Relaxed crystal structures

Ca3SbN (Pm-3m), relaxed in r2SCANh:
{"group": "Pm-3m", "cell": {"a": 4.846}, "sites": [["Ca", "3c", 0, 0.5, 0.5], ["Sb", "1a", 0, 0, 0], ["N", "1b", 0.5, 0.5, 0.5]]}

Ba3InN (Pm-3m), no spin, relaxed in r2SCAN:
{"group": "Pm-3m", "cell": {"a": 5.579}, "sites": [["Ba", "3c", 0, 0.5, 0.5], ["In", "1a", 0, 0, 0], ["N", "1b", 0.5, 0.5, 0.5]]}
